Relaxed surfaces of LaSc2Ag3O6 (P63/mcm)

Miller indices refer to the conventional cell with roughly a = 5.9 Å, c = 12.3 Å. A slab's termination, or an adsorbate's site, needn't be the most stable one. Unless it was free, the lattice is the bulk crystal's, which may come from another functional.

A (11-20) slab (24 Ag, 8 La, 48 O and 16 Sc atoms), relaxed in r2SCAN:
96
Lattice="10.1943 0 0 0 12.4127 0 0 0 26.6603" pbc="T T F"
O 1.929 1.037 8.041
O 8.265 1.037 8.041
O 1.929 5.169 8.041
O 8.265 5.169 8.041
Ag 1.997 3.103 8.093
Ag 8.198 3.103 8.093
O 5.097 1.083 8.26
Ag 5.097 3.103 8.265
O 5.097 5.123 8.26
La 0 0.078 8.775
La 0 6.128 8.775
Sc 3.457 0.247 9.06
Sc 6.737 0.247 9.06
Sc 3.457 5.959 9.06
Sc 6.737 5.959 9.06
O 5.097 7.271 9.649
O 5.097 11.348 9.649
Ag 5.097 9.31 9.718
O 1.895 7.243 9.977
O 8.299 7.243 9.977
O 1.895 11.376 9.977
O 8.299 11.376 9.977
Ag 1.926 9.31 10.111
Ag 8.268 9.31 10.111
O 3.315 1.023 10.92
O 6.88 1.023 10.92
Ag 0 3.103 10.942
Ag 3.363 3.103 10.917
Ag 6.832 3.103 10.917
O 3.315 5.183 10.92
O 6.88 5.183 10.92
O 0 1.006 10.962
O 0 5.201 10.962
Sc 1.686 6.257 11.822
Sc 8.509 6.257 11.822
Sc 1.686 12.362 11.822
Sc 8.509 12.362 11.822
La 5.097 6.521 11.924
La 5.097 12.098 11.924
O 0 7.212 12.679
Ag 0 9.31 12.726
O 0 11.407 12.679
O 3.158 7.278 13.006
O 7.036 7.278 13.006
Ag 3.096 9.31 13.041
Ag 7.098 9.31 13.041
O 3.158 11.341 13.006
O 7.036 11.341 13.006
Ag 2.001 3.103 13.619
Ag 8.194 3.103 13.619
O 1.939 1.071 13.654
O 8.255 1.071 13.654
O 1.939 5.135 13.654
O 8.255 5.135 13.654
Ag 5.097 3.103 13.934
O 5.097 1.006 13.982
O 5.097 5.201 13.982
La 0 0.315 14.736
La 0 5.892 14.736
Sc 3.412 0.05 14.839
Sc 6.783 0.05 14.839
Sc 3.412 6.156 14.839
Sc 6.783 6.156 14.839
O 1.783 7.23 15.74
O 5.097 7.212 15.699
O 8.412 7.23 15.74
Ag 1.735 9.31 15.743
Ag 5.097 9.31 15.719
Ag 8.46 9.31 15.743
O 1.783 11.39 15.74
O 5.097 11.407 15.699
O 8.412 11.39 15.74
Ag 3.171 3.103 16.549
Ag 7.023 3.103 16.549
O 3.202 1.037 16.684
O 6.992 1.037 16.684
O 3.202 5.17 16.684
O 6.992 5.17 16.684
Ag 0 3.103 16.942
O 0 1.065 17.011
O 0 5.141 17.011
Sc 1.64 6.453 17.601
Sc 8.554 6.453 17.601
Sc 1.64 12.166 17.601
Sc 8.554 12.166 17.601
La 5.097 6.284 17.885
La 5.097 12.335 17.885
O 0 7.29 18.4
Ag 0 9.31 18.396
O 0 11.329 18.4
O 3.168 7.243 18.619
O 7.027 7.243 18.619
Ag 3.101 9.31 18.568
Ag 7.094 9.31 18.568
O 3.168 11.376 18.619
O 7.027 11.376 18.619

A (21-30) slab (36 Ag, 12 La, 72 O and 24 Sc atoms), relaxed in r2SCAN with the first 64 atoms held:
144
Lattice="12.4127 0 0 0 15.572 0 0 0 28.1424" pbc="T T F"
O 1.04 8.313 11.688
Ag 3.103 8.331 11.673
O 5.166 8.313 11.688
Sc 0 13.347 11.824
Sc 6.206 13.347 11.824
O 7.247 3.162 11.891
Ag 9.31 3.183 11.899
O 11.373 3.162 11.891
O 1.04 4.624 12.398
Ag 3.103 4.603 12.391
O 5.166 4.624 12.398
Sc 0 10.011 12.466
Sc 6.206 10.011 12.466
O 7.247 15.045 12.601
Ag 9.31 15.028 12.616
O 11.373 15.045 12.601
O 7.247 11.825 12.904
Ag 9.31 11.821 12.882
O 11.373 11.825 12.904
La 0 6.674 13.108
La 6.206 6.674 13.108
O 1.04 1.522 13.311
Ag 3.103 1.526 13.334
O 5.166 1.522 13.311
O 1.04 13.875 13.614
Ag 3.103 13.892 13.6
O 5.166 13.875 13.614
Sc 0 3.337 13.75
Sc 6.206 3.337 13.75
O 7.247 8.723 13.818
Ag 9.31 8.745 13.825
O 11.373 8.723 13.818
O 1.04 10.186 14.324
Ag 3.103 10.164 14.317
O 5.166 10.186 14.324
Sc 0 0 14.392
Sc 6.206 0 14.392
O 7.247 5.034 14.528
Ag 9.31 5.017 14.543
O 11.373 5.034 14.528
O 7.247 1.815 14.831
Ag 9.31 1.81 14.809
O 11.373 1.815 14.831
La 0 12.235 15.034
La 6.206 12.235 15.034
O 1.04 7.084 15.238
O 5.166 7.084 15.238
Ag 3.103 7.088 15.26
O 1.04 3.864 15.541
Ag 3.103 3.881 15.526
O 5.166 3.864 15.541
Sc 0 8.898 15.677
Sc 6.206 8.898 15.677
O 7.247 14.285 15.744
O 11.373 14.285 15.744
Ag 9.31 14.306 15.752
Ag 3.103 0.154 16.244
O 1.04 0.175 16.251
O 5.166 0.175 16.251
Sc 0 5.561 16.319
Sc 6.206 5.561 16.319
O 7.247 10.596 16.454
Ag 9.31 10.578 16.469
O 11.373 10.596 16.454
O 1.037 12.842 7.926
O 5.169 12.842 7.926
Ag 3.103 12.864 7.955
Ag 3.103 8.818 8.648
O 1.031 8.929 8.622
O 5.176 8.929 8.622
Sc 6.219 14.266 8.861
Sc 12.4 14.266 8.861
O 7.267 0.332 9.028
O 11.352 0.332 9.028
Ag 9.31 0.326 9.078
La 0.272 10.982 9.145
La 5.935 10.982 9.145
Ag 3.103 5.956 9.544
O 1.07 5.986 9.555
O 5.136 5.986 9.555
O 1.042 2.859 9.918
Ag 3.103 2.898 9.93
O 5.164 2.859 9.918
Sc 0.162 7.717 9.966
Sc 6.045 7.717 9.966
O 7.227 12.949 9.966
O 11.392 12.949 9.966
Ag 9.31 13.038 10.12
O 1.037 14.619 10.519
O 5.169 14.619 10.519
Sc 0.194 4.505 10.588
Sc 6.013 4.505 10.588
O 7.227 9.501 10.601
O 11.392 9.501 10.601
Ag 3.103 14.536 10.581
Ag 9.31 9.523 10.729
La 6.285 1.197 11.04
La 12.334 1.197 11.04
O 7.265 6.275 10.981
O 11.354 6.275 10.981
Ag 9.31 6.301 11.128
O 1.05 11.491 11.324
O 5.156 11.491 11.324
Ag 3.103 11.504 11.39
O 7.257 7.418 16.818
Ag 9.31 7.405 16.753
O 11.362 7.418 16.818
Ag 3.103 12.608 17.014
La 0.079 2.14 17.103
La 6.128 2.14 17.103
O 1.059 12.634 17.162
O 5.147 12.634 17.162
Ag 3.103 9.385 17.414
O 1.021 9.408 17.541
O 5.185 9.408 17.541
O 7.244 4.29 17.623
O 11.375 4.29 17.623
Ag 9.31 4.373 17.562
Sc 6.4 14.404 17.554
Sc 12.219 14.404 17.554
Ag 3.103 5.871 18.023
Ag 9.31 0.439 18.213
O 7.249 0.478 18.224
O 11.37 0.478 18.224
O 1.02 5.96 18.176
O 5.186 5.96 18.176
Sc 6.368 11.192 18.176
Sc 12.251 11.192 18.176
O 7.277 12.923 18.587
O 11.342 12.923 18.587
Ag 9.31 12.953 18.598
La 6.478 7.926 18.998
La 12.141 7.926 18.998
O 1.061 3.004 19.114
Ag 3.103 3.011 19.065
O 5.145 3.004 19.114
Sc 0.012 4.643 19.282
Sc 6.194 4.643 19.282
O 7.237 9.98 19.52
O 11.382 9.98 19.52
Ag 9.31 10.091 19.494
Ag 9.31 6.045 20.188
O 7.243 6.067 20.216
O 11.376 6.067 20.216
